Relaxed surfaces of CaTi2O4 (Cmcm)

Miller indices refer to the conventional cell with roughly a = 3.1 Å, b = 9.7 Å, c = 10.0 Å. A slab's termination, or an adsorbate's site, needn't be the most stable one. Unless it was free, the lattice is the bulk crystal's, which may come from another functional.

A (130) slab with OH added as an adsorbate (8 Ca, 1 H, 33 O and 16 Ti atoms, net moment 1 μB), relaxed in r2SCAN+U with the first 16 atoms held:
58
Lattice="6.8321 0 0 0 9.9861 0 0 0 23.3844" pbc="T T F"
O 0.111 2.499 6.173
Ca 2.421 2.503 6.343
O 4.327 1.046 6.662
O 4.329 3.951 6.662
Ti 6.39 0.786 6.918
Ti 6.388 4.211 6.919
O 1.619 0.143 7.087
O 1.623 4.848 7.088
Ti 3.621 5.591 7.346
Ti 3.619 9.395 7.345
O 5.723 5.998 7.462
O 3.009 7.491 7.503
O 5.722 8.985 7.461
Ca 0.649 7.492 7.615
O 2.218 2.498 8.619
Ca 4.514 2.497 8.579
O 6.421 1.105 8.924
O 6.428 3.893 8.924
Ti 1.656 0.673 9.066
Ti 1.669 4.323 9.067
O 3.681 5.024 9.322
O 3.674 9.955 9.319
Ti 5.725 5.682 9.54
Ti 5.721 9.288 9.514
O 0.946 6.077 9.68
O 0.94 8.904 9.674
Ca 2.794 7.494 9.994
O 5.132 7.486 10
O 4.311 2.5 10.866
Ca 6.649 2.529 10.899
O 1.669 1.086 11.206
O 1.694 3.92 11.212
Ti 3.72 0.709 11.358
Ti 3.754 4.302 11.369
O 5.761 0.013 11.567
O 5.782 4.948 11.598
Ti 0.925 5.656 11.792
Ti 0.95 9.326 11.81
O 3.02 6.102 11.965
O 3.021 8.888 11.956
O 0.408 7.487 12.273
Ca 4.943 7.502 12.286
Ca 1.958 2.516 13.271
O 6.422 2.511 13.25
O 3.706 1.014 13.414
O 3.789 4.011 13.428
Ti 5.804 0.632 13.531
Ti 5.869 4.359 13.812
O 0.898 5.054 13.77
O 0.977 9.839 13.797
Ti 3.075 5.784 13.947
Ti 3.054 9.214 13.955
O 5.123 6.074 14.17
O 5.104 8.963 14.215
Ca 0.181 7.578 14.539
O 2.492 7.472 14.682
O 5.842 3.765 15.588
H 5.526 4.401 16.234

A (130) slab with O added as an adsorbate (8 Ca, 33 O and 16 Ti atoms), relaxed in r2SCAN+U with the first 16 atoms held:
57
Lattice="6.8321 0 0 0 9.9861 0 0 0 23.3844" pbc="T T F"
O 0.111 2.499 6.173
Ca 2.421 2.503 6.343
O 4.327 1.046 6.662
O 4.329 3.951 6.662
Ti 6.39 0.786 6.918
Ti 6.388 4.211 6.919
O 1.619 0.143 7.087
O 1.623 4.848 7.088
Ti 3.621 5.591 7.346
Ti 3.619 9.395 7.345
O 5.723 5.998 7.462
O 3.009 7.491 7.503
O 5.722 8.985 7.461
Ca 0.649 7.492 7.615
O 2.218 2.498 8.619
Ca 4.514 2.497 8.579
O 6.432 1.108 8.91
O 6.418 3.889 8.926
Ti 1.671 0.676 9.061
Ti 1.651 4.326 9.071
O 3.671 5.014 9.318
O 3.682 9.969 9.348
Ti 5.714 5.692 9.516
Ti 5.713 9.287 9.512
O 0.932 6.083 9.671
O 0.941 8.917 9.678
Ca 2.777 7.492 10.003
O 5.118 7.492 9.984
O 4.281 2.463 10.871
Ca 6.646 2.469 10.911
O 1.771 1.079 11.21
O 1.657 3.92 11.207
Ti 3.79 0.687 11.435
Ti 3.703 4.291 11.371
O 5.691 0.048 11.469
O 5.745 4.986 11.56
Ti 0.935 5.668 11.82
Ti 0.903 9.347 11.808
O 3.007 6.099 11.953
O 3.013 8.901 11.964
O 0.394 7.521 12.27
Ca 4.936 7.482 12.279
O 6.441 2.544 13.23
O 3.786 1.04 13.273
Ca 1.93 2.533 13.34
O 3.701 3.996 13.412
Ti 5.807 4.386 13.539
O 0.976 5.146 13.79
O 0.922 9.939 13.767
Ti 3.044 5.792 13.964
Ti 3.12 9.149 13.978
Ti 5.896 0.764 14.051
O 5.04 8.923 14.138
O 5.085 6.049 14.203
Ca 0.13 7.498 14.575
O 2.44 7.51 14.69
O 5.845 1.218 15.625

A (130) slab with O added as an adsorbate (8 Ca, 33 O and 16 Ti atoms), relaxed in r2SCAN+U with the first 16 atoms held:
57
Lattice="6.8321 0 0 0 9.9861 0 0 0 23.3844" pbc="T T F"
O 0.111 2.499 6.173
Ca 2.421 2.503 6.343
O 4.327 1.046 6.662
O 4.329 3.951 6.662
Ti 6.39 0.786 6.918
Ti 6.388 4.211 6.919
O 1.619 0.143 7.087
O 1.623 4.848 7.088
Ti 3.621 5.591 7.346
Ti 3.619 9.395 7.345
O 5.723 5.998 7.462
O 3.009 7.491 7.503
O 5.722 8.985 7.461
Ca 0.649 7.492 7.615
O 2.218 2.498 8.619
Ca 4.514 2.497 8.579
O 6.431 1.106 8.914
O 6.422 3.895 8.926
Ti 1.668 0.68 9.07
Ti 1.657 4.33 9.068
O 3.674 5.025 9.318
O 3.68 9.959 9.326
Ti 5.718 5.698 9.513
Ti 5.725 9.29 9.518
O 0.937 6.091 9.662
O 0.944 8.93 9.74
Ca 2.782 7.496 10.006
O 5.12 7.501 9.988
O 4.312 2.492 10.875
Ca 6.649 2.492 10.916
O 1.69 1.086 11.218
O 1.668 3.934 11.206
Ti 3.763 0.695 11.39
Ti 3.717 4.296 11.369
O 5.851 0.005 11.511
O 5.758 5.019 11.565
Ti 0.953 5.68 11.811
Ti 0.857 9.412 11.867
O 3.021 6.114 11.95
O 2.955 8.918 11.98
O 0.433 7.563 12.241
Ca 4.954 7.486 12.276
O 6.441 2.561 13.248
Ca 1.958 2.493 13.325
O 3.78 1.02 13.441
O 3.698 4.006 13.412
Ti 5.811 4.401 13.539
O 0.895 9.939 13.655
O 0.966 5.205 13.787
Ti 3.046 5.8 13.959
Ti 3.169 9.15 13.986
Ti 5.743 0.823 14.054
O 5.095 8.898 14.138
O 5.085 6.058 14.203
Ca 0.141 7.479 14.568
O 2.456 7.526 14.691
O 5.79 1.228 15.64

A (130) slab (8 Ca, 32 O and 16 Ti atoms, net moment 2 μB), relaxed in r2SCAN+U with the first 16 atoms held:
56
Lattice="6.8321 0 0 0 9.9861 0 0 0 23.3844" pbc="T T F"
O 0.111 2.499 6.173
Ca 2.421 2.503 6.343
O 4.327 1.046 6.662
O 4.329 3.951 6.662
Ti 6.39 0.786 6.918
Ti 6.388 4.211 6.919
O 1.619 0.143 7.087
O 1.623 4.848 7.088
Ti 3.621 5.591 7.346
Ti 3.619 9.395 7.345
O 5.723 5.998 7.462
O 3.009 7.491 7.503
O 5.722 8.985 7.461
Ca 0.649 7.492 7.615
O 2.218 2.498 8.619
Ca 4.514 2.497 8.579
O 6.423 1.103 8.923
O 6.424 3.891 8.923
Ti 1.664 0.685 9.074
Ti 1.66 4.328 9.072
O 3.676 5.028 9.32
O 3.675 9.955 9.321
Ti 5.724 5.695 9.519
Ti 5.706 9.291 9.517
O 0.939 6.082 9.669
O 0.944 8.923 9.737
Ca 2.796 7.469 10
O 5.126 7.491 10.008
O 4.327 2.492 10.876
Ca 6.662 2.494 10.888
O 1.706 1.14 11.185
O 1.679 3.914 11.2
Ti 3.717 0.704 11.369
Ti 3.723 4.287 11.363
O 5.768 0.025 11.568
O 5.765 4.946 11.562
Ti 0.941 5.669 11.828
Ti 0.969 9.331 11.816
O 3.028 6.093 11.963
O 3.025 8.879 11.964
O 0.375 7.431 12.294
Ca 4.943 7.48 12.299
Ca 1.954 2.525 13.247
O 3.696 1.004 13.437
O 6.423 2.484 13.389
O 3.729 3.986 13.422
Ti 5.757 0.616 13.528
Ti 5.83 4.399 13.54
O 0.964 9.782 13.714
O 1.003 5.092 13.807
Ti 3.055 5.761 13.962
Ti 3.069 9.169 13.973
O 5.118 6.032 14.227
O 5.09 8.949 14.24
Ca 0.186 7.48 14.537
O 2.497 7.481 14.718

A (130) slab with O2H added as an adsorbate (8 Ca, 1 H, 34 O and 16 Ti atoms, net moment 1 μB), relaxed in r2SCAN+U with the first 16 atoms held:
59
Lattice="6.8321 0 0 0 9.9861 0 0 0 23.3844" pbc="T T F"
O 0.111 2.499 6.173
Ca 2.421 2.503 6.343
O 4.327 1.046 6.662
O 4.329 3.951 6.662
Ti 6.39 0.786 6.918
Ti 6.388 4.211 6.919
O 1.619 0.143 7.087
O 1.623 4.848 7.088
Ti 3.621 5.591 7.346
Ti 3.619 9.395 7.345
O 5.723 5.998 7.462
O 3.009 7.491 7.503
O 5.722 8.985 7.461
Ca 0.649 7.492 7.615
O 2.218 2.498 8.619
Ca 4.514 2.497 8.579
O 6.429 1.097 8.922
O 6.426 3.896 8.92
Ti 1.674 0.669 9.065
Ti 1.667 4.333 9.068
O 3.68 5.035 9.321
O 3.687 9.957 9.318
Ti 5.729 5.694 9.53
Ti 5.728 9.296 9.537
O 0.942 6.081 9.676
O 0.949 8.904 9.688
Ca 2.798 7.481 10.003
O 5.137 7.501 10.013
O 4.315 2.498 10.854
Ca 6.668 2.494 10.854
O 1.702 1.073 11.194
O 1.686 3.919 11.201
Ti 3.748 0.704 11.354
Ti 3.736 4.292 11.368
O 5.794 0.06 11.622
O 5.769 4.987 11.587
Ti 0.949 5.651 11.828
Ti 0.94 9.326 11.806
O 3.025 6.095 11.966
O 3.028 8.883 11.969
O 0.413 7.507 12.286
Ca 4.949 7.466 12.306
O 6.451 2.466 13.115
Ca 1.953 2.476 13.244
O 3.793 1.001 13.393
O 3.701 3.974 13.422
Ti 5.787 4.295 13.606
Ti 5.875 0.658 13.683
O 0.975 5.152 13.805
O 0.929 9.967 13.768
Ti 3.059 5.772 13.965
Ti 3.096 9.217 13.958
O 5.095 6.001 14.24
O 5.146 8.953 14.187
Ca 0.183 7.394 14.558
O 2.502 7.525 14.672
O 5.752 1.469 15.465
O 5.778 2.926 15.558
H 5.03 3.064 16.152

A (130) slab with O2H added as an adsorbate (8 Ca, 1 H, 34 O and 16 Ti atoms, net moment 1 μB), relaxed in r2SCAN+U with the first 16 atoms held:
59
Lattice="6.8321 0 0 0 9.9861 0 0 0 23.3844" pbc="T T F"
O 0.111 2.499 6.173
Ca 2.421 2.503 6.343
O 4.327 1.046 6.662
O 4.329 3.951 6.662
Ti 6.39 0.786 6.918
Ti 6.388 4.211 6.919
O 1.619 0.143 7.087
O 1.623 4.848 7.088
Ti 3.621 5.591 7.346
Ti 3.619 9.395 7.345
O 5.723 5.998 7.462
O 3.009 7.491 7.503
O 5.722 8.985 7.461
Ca 0.649 7.492 7.615
O 2.218 2.498 8.619
Ca 4.514 2.497 8.579
O 6.432 1.097 8.918
O 6.427 3.897 8.916
Ti 1.677 0.669 9.065
Ti 1.668 4.334 9.066
O 3.681 5.034 9.324
O 3.688 9.959 9.324
Ti 5.729 5.693 9.529
Ti 5.729 9.296 9.538
O 0.943 6.081 9.676
O 0.952 8.904 9.694
Ca 2.797 7.482 10.006
O 5.136 7.501 10.007
Ca 6.667 2.496 10.84
O 4.313 2.498 10.856
O 1.703 1.072 11.199
O 1.685 3.919 11.198
Ti 3.752 0.707 11.367
Ti 3.732 4.291 11.368
O 5.798 0.051 11.605
O 5.769 4.987 11.58
Ti 0.946 5.647 11.828
Ti 0.939 9.326 11.807
O 3.025 6.09 11.97
O 3.033 8.895 11.983
O 0.422 7.506 12.288
Ca 4.954 7.457 12.298
O 6.442 2.466 13.082
Ca 1.919 2.47 13.236
O 3.807 1.021 13.437
O 3.685 3.959 13.428
Ti 5.783 4.292 13.612
Ti 5.905 0.644 13.679
O 0.966 5.145 13.808
O 0.935 9.972 13.775
Ti 3.059 5.776 13.971
Ti 3.123 9.207 13.973
O 5.091 6.007 14.211
O 5.153 8.927 14.159
Ca 0.175 7.383 14.568
O 2.497 7.523 14.671
H 4.397 2.669 14.965
O 5.83 1.507 15.425
O 5.258 2.845 15.387

A (130) slab with O2H added as an adsorbate (8 Ca, 1 H, 34 O and 16 Ti atoms, net moment 1 μB), relaxed in r2SCAN+U with the first 16 atoms held:
59
Lattice="6.8321 0 0 0 9.9861 0 0 0 23.3844" pbc="T T F"
O 0.111 2.499 6.173
Ca 2.421 2.503 6.343
O 4.327 1.046 6.662
O 4.329 3.951 6.662
Ti 6.39 0.786 6.918
Ti 6.388 4.211 6.919
O 1.619 0.143 7.087
O 1.623 4.848 7.088
Ti 3.621 5.591 7.346
Ti 3.619 9.395 7.345
O 5.723 5.998 7.462
O 3.009 7.491 7.503
O 5.722 8.985 7.461
Ca 0.649 7.492 7.615
O 2.218 2.498 8.619
Ca 4.514 2.497 8.579
O 6.43 1.1 8.923
O 6.422 3.893 8.922
Ti 1.675 0.672 9.064
Ti 1.658 4.328 9.067
O 3.673 5.031 9.322
O 3.685 9.961 9.324
Ti 5.72 5.693 9.517
Ti 5.725 9.301 9.537
O 0.938 6.08 9.674
O 0.949 8.901 9.676
Ca 2.798 7.481 9.991
O 5.135 7.5 10
O 4.316 2.496 10.86
Ca 6.667 2.477 10.884
O 1.696 1.07 11.201
O 1.665 3.916 11.204
Ti 3.743 0.715 11.38
Ti 3.706 4.274 11.37
O 5.788 0.044 11.608
O 5.75 4.995 11.569
Ti 0.947 5.653 11.813
Ti 0.944 9.318 11.781
O 3.016 6.092 11.959
O 3.029 8.883 11.963
O 0.409 7.498 12.276
Ca 4.943 7.466 12.285
O 6.384 2.476 13.186
O 3.785 0.991 13.446
Ca 1.909 2.464 13.412
O 3.688 3.975 13.427
Ti 5.798 4.356 13.528
Ti 5.908 0.601 13.704
O 0.942 9.939 13.733
O 0.961 5.14 13.8
Ti 3.05 5.766 13.958
Ti 3.083 9.2 13.95
O 5.095 6.016 14.214
O 5.133 8.921 14.165
Ca 0.175 7.4 14.549
O 2.489 7.512 14.68
O 6.102 1.166 15.556
O 0.361 2.126 15.701
H 0.634 1.916 16.602

A (130) slab with O2H added as an adsorbate (8 Ca, 1 H, 34 O and 16 Ti atoms, net moment 1 μB), relaxed in r2SCAN+U with the first 16 atoms held:
59
Lattice="6.8321 0 0 0 9.9861 0 0 0 23.3844" pbc="T T F"
O 0.111 2.499 6.173
Ca 2.421 2.503 6.343
O 4.327 1.046 6.662
O 4.329 3.951 6.662
Ti 6.39 0.786 6.918
Ti 6.388 4.211 6.919
O 1.619 0.143 7.087
O 1.623 4.848 7.088
Ti 3.621 5.591 7.346
Ti 3.619 9.395 7.345
O 5.723 5.998 7.462
O 3.009 7.491 7.503
O 5.722 8.985 7.461
Ca 0.649 7.492 7.615
O 2.218 2.498 8.619
Ca 4.514 2.497 8.579
O 6.431 1.097 8.918
O 6.427 3.897 8.916
Ti 1.677 0.669 9.065
Ti 1.669 4.334 9.066
O 3.682 5.034 9.324
O 3.688 9.96 9.324
Ti 5.73 5.694 9.529
Ti 5.728 9.297 9.538
O 0.944 6.081 9.676
O 0.952 8.905 9.694
Ca 2.798 7.483 10.006
O 5.137 7.501 10.007
Ca 6.666 2.496 10.839
O 4.312 2.498 10.857
O 1.703 1.072 11.2
O 1.686 3.919 11.198
Ti 3.751 0.707 11.368
Ti 3.732 4.291 11.368
O 5.797 0.051 11.607
O 5.77 4.986 11.58
Ti 0.947 5.648 11.827
Ti 0.939 9.325 11.806
O 3.026 6.09 11.971
O 3.033 8.894 11.983
O 0.423 7.506 12.287
Ca 4.954 7.458 12.298
O 6.44 2.467 13.079
Ca 1.914 2.472 13.232
O 3.802 1.024 13.44
O 3.685 3.955 13.43
Ti 5.785 4.296 13.61
Ti 5.906 0.64 13.681
O 0.966 5.144 13.806
O 0.934 9.971 13.777
Ti 3.058 5.774 13.972
Ti 3.121 9.207 13.974
O 5.09 6.006 14.209
O 5.15 8.925 14.157
Ca 0.173 7.383 14.568
O 2.495 7.522 14.67
H 4.398 2.646 14.861
O 5.82 1.506 15.418
O 5.222 2.83 15.354

A (130) slab with NH3 added as an adsorbate (8 Ca, 3 H, 1 N, 32 O and 16 Ti atoms), relaxed in r2SCAN+U with the first 16 atoms held:
60
Lattice="6.8321 0 0 0 9.9861 0 0 0 23.3844" pbc="T T F"
O 0.111 2.499 6.173
Ca 2.421 2.503 6.343
O 4.327 1.046 6.662
O 4.329 3.951 6.662
Ti 6.39 0.786 6.918
Ti 6.388 4.211 6.919
O 1.619 0.143 7.087
O 1.623 4.848 7.088
Ti 3.621 5.591 7.346
Ti 3.619 9.395 7.345
O 5.723 5.998 7.462
O 3.009 7.491 7.503
O 5.722 8.985 7.461
Ca 0.649 7.492 7.615
O 2.218 2.498 8.619
Ca 4.514 2.497 8.579
O 6.424 1.104 8.924
O 6.424 3.892 8.926
Ti 1.662 0.67 9.065
Ti 1.662 4.326 9.068
O 3.678 5.026 9.317
O 3.678 9.957 9.32
Ti 5.723 5.699 9.518
Ti 5.722 9.282 9.518
O 0.943 6.076 9.679
O 0.942 8.904 9.673
Ca 2.796 7.487 9.998
O 5.128 7.49 10.02
O 4.316 2.5 10.877
Ca 6.65 2.496 10.884
O 1.674 1.084 11.208
O 1.672 3.911 11.211
Ti 3.73 0.707 11.363
Ti 3.725 4.312 11.376
O 5.775 0.042 11.56
O 5.77 4.973 11.568
Ti 0.966 5.666 11.822
Ti 0.953 9.316 11.811
O 3.028 6.093 11.969
O 3.024 8.884 11.958
O 0.39 7.49 12.261
Ca 4.915 7.454 12.326
Ca 1.969 2.493 13.234
O 3.729 1.005 13.426
O 6.445 2.494 13.398
O 3.736 3.978 13.419
Ti 5.828 0.598 13.532
Ti 5.841 4.407 13.536
O 1.002 5.118 13.807
O 0.991 9.836 13.794
Ti 3.063 9.2 13.958
Ti 3.025 5.711 14.057
O 5.119 8.945 14.236
O 5.165 6.026 14.259
Ca 0.205 7.517 14.516
O 2.509 7.502 14.713
N 3.23 5.056 16.234
H 3.883 4.283 16.292
H 3.679 5.875 16.627
H 2.414 4.833 16.791

A (130) slab with NH3 added as an adsorbate (8 Ca, 3 H, 1 N, 32 O and 16 Ti atoms), relaxed in r2SCAN+U with the first 16 atoms held:
60
Lattice="6.8321 0 0 0 9.9861 0 0 0 23.3844" pbc="T T F"
O 0.111 2.499 6.173
Ca 2.421 2.503 6.343
O 4.327 1.046 6.662
O 4.329 3.951 6.662
Ti 6.39 0.786 6.918
Ti 6.388 4.211 6.919
O 1.619 0.143 7.087
O 1.623 4.848 7.088
Ti 3.621 5.591 7.346
Ti 3.619 9.395 7.345
O 5.723 5.998 7.462
O 3.009 7.491 7.503
O 5.722 8.985 7.461
Ca 0.649 7.492 7.615
O 2.218 2.498 8.619
Ca 4.514 2.497 8.579
O 6.425 1.106 8.923
O 6.423 3.892 8.925
Ti 1.666 0.668 9.068
Ti 1.66 4.323 9.065
O 3.676 5.024 9.321
O 3.679 9.96 9.324
Ti 5.722 5.701 9.511
Ti 5.725 9.292 9.527
O 0.942 6.078 9.674
O 0.941 8.908 9.676
Ca 2.789 7.496 9.995
O 5.124 7.494 10.004
O 4.317 2.497 10.88
Ca 6.651 2.477 10.891
O 1.685 1.082 11.216
O 1.676 3.911 11.205
Ti 3.741 0.694 11.383
Ti 3.73 4.292 11.361
O 5.778 0.035 11.577
O 5.764 4.985 11.557
Ti 0.958 5.662 11.81
Ti 0.944 9.327 11.824
O 3.025 6.092 11.968
O 3.021 8.88 11.963
O 0.403 7.485 12.258
Ca 4.941 7.49 12.293
Ca 1.973 2.5 13.218
O 6.456 2.521 13.325
O 3.738 3.981 13.428
O 3.717 0.994 13.451
Ti 5.85 4.403 13.512
Ti 5.814 0.614 13.645
O 1 5.143 13.797
O 0.988 9.805 13.813
Ti 3.08 5.776 13.971
Ti 3.058 9.168 13.961
O 5.122 6.023 14.242
O 5.092 8.897 14.205
Ca 0.202 7.476 14.519
O 2.504 7.471 14.749
H 4.799 2.002 15.728
N 5.563 1.339 15.814
H 6.341 1.806 16.262
H 5.257 0.577 16.407

A (130) slab with NH3 added as an adsorbate (8 Ca, 3 H, 1 N, 32 O and 16 Ti atoms), relaxed in r2SCAN+U with the first 16 atoms held:
60
Lattice="6.8321 0 0 0 9.9861 0 0 0 23.3844" pbc="T T F"
O 0.111 2.499 6.173
Ca 2.421 2.503 6.343
O 4.327 1.046 6.662
O 4.329 3.951 6.662
Ti 6.39 0.786 6.918
Ti 6.388 4.211 6.919
O 1.619 0.143 7.087
O 1.623 4.848 7.088
Ti 3.621 5.591 7.346
Ti 3.619 9.395 7.345
O 5.723 5.998 7.462
O 3.009 7.491 7.503
O 5.722 8.985 7.461
Ca 0.649 7.492 7.615
O 2.218 2.498 8.619
Ca 4.514 2.497 8.579
O 6.424 1.105 8.924
O 6.424 3.892 8.926
Ti 1.661 0.671 9.064
Ti 1.662 4.326 9.068
O 3.678 5.027 9.318
O 3.678 9.959 9.319
Ti 5.723 5.699 9.518
Ti 5.721 9.282 9.517
O 0.943 6.076 9.679
O 0.941 8.904 9.673
Ca 2.795 7.486 9.999
O 5.128 7.491 10.02
O 4.317 2.501 10.877
Ca 6.65 2.498 10.885
O 1.674 1.084 11.207
O 1.672 3.911 11.211
Ti 3.73 0.707 11.361
Ti 3.725 4.311 11.377
O 5.773 0.04 11.561
O 5.771 4.97 11.568
Ti 0.966 5.665 11.823
Ti 0.953 9.317 11.809
O 3.029 6.093 11.97
O 3.023 8.884 11.957
O 0.39 7.49 12.262
Ca 4.915 7.457 12.325
Ca 1.969 2.488 13.237
O 3.728 1.005 13.422
O 6.445 2.493 13.396
O 3.734 3.979 13.422
Ti 5.827 0.599 13.532
Ti 5.84 4.407 13.537
O 1.001 5.12 13.808
O 0.991 9.841 13.793
Ti 3.061 9.202 13.958
Ti 3.028 5.708 14.054
O 5.118 8.947 14.235
O 5.163 6.026 14.259
Ca 0.203 7.517 14.516
O 2.504 7.507 14.717
N 3.201 5.142 16.262
H 4.065 4.635 16.411
H 3.318 6.079 16.633
H 2.455 4.68 16.766

A (130) slab with NH3 added as an adsorbate (8 Ca, 3 H, 1 N, 32 O and 16 Ti atoms), relaxed in r2SCAN+U with the first 16 atoms held:
60
Lattice="6.8321 0 0 0 9.9861 0 0 0 23.3844" pbc="T T F"
O 0.111 2.499 6.173
Ca 2.421 2.503 6.343
O 4.327 1.046 6.662
O 4.329 3.951 6.662
Ti 6.39 0.786 6.918
Ti 6.388 4.211 6.919
O 1.619 0.143 7.087
O 1.623 4.848 7.088
Ti 3.621 5.591 7.346
Ti 3.619 9.395 7.345
O 5.723 5.998 7.462
O 3.009 7.491 7.503
O 5.722 8.985 7.461
Ca 0.649 7.492 7.615
O 2.218 2.498 8.619
Ca 4.514 2.497 8.579
O 6.424 1.105 8.924
O 6.424 3.892 8.926
Ti 1.661 0.67 9.067
Ti 1.66 4.326 9.068
O 3.677 5.026 9.32
O 3.677 9.958 9.32
Ti 5.723 5.7 9.518
Ti 5.722 9.283 9.517
O 0.94 6.078 9.677
O 0.941 8.905 9.677
Ca 2.795 7.492 9.997
O 5.128 7.492 10.018
O 4.322 2.499 10.873
Ca 6.656 2.498 10.887
O 1.675 1.084 11.209
O 1.673 3.913 11.211
Ti 3.726 0.704 11.365
Ti 3.723 4.291 11.364
O 5.772 0.031 11.564
O 5.769 4.969 11.568
Ti 0.952 5.67 11.822
Ti 0.954 9.314 11.822
O 3.023 6.098 11.957
O 3.026 8.884 11.959
O 0.404 7.493 12.275
Ca 4.944 7.489 12.323
Ca 1.96 2.493 13.262
O 3.725 1.009 13.42
O 6.435 2.5 13.385
O 3.72 3.986 13.421
Ti 5.829 0.596 13.536
Ti 5.825 4.401 13.539
O 0.992 5.133 13.801
O 1.001 9.858 13.801
Ti 3.045 5.766 13.954
Ti 3.056 9.212 13.958
O 5.103 6.029 14.231
O 5.113 8.955 14.227
Ca 0.222 7.496 14.611
O 2.548 7.491 14.728
H 4.968 7.233 16.167
N 5.733 7.51 16.786
H 5.497 8.432 17.132
H 5.734 6.879 17.577
